Relaxed crystal structures

LuScN2 (P4/mmm), relaxed in r2SCAN+rVV10:
{"group": "P4/mmm", "cell": {"a": 3.264, "c": 4.608}, "sites": [["Sc", "1a", 0, 0, 0], ["Lu", "1d", 0.5, 0.5, 0.5], ["N", "1c", 0.5, 0.5, 0], ["N", "1b", 0, 0, 0.5]]}

LuYN2 (P4/mmm), relaxed in r2SCAN+rVV10:
{"group": "P4/mmm", "cell": {"a": 3.399, "c": 4.807}, "sites": [["Y", "1a", 0, 0, 0], ["Lu", "1d", 0.5, 0.5, 0.5], ["N", "1c", 0.5, 0.5, 0], ["N", "1b", 0, 0, 0.5]]}
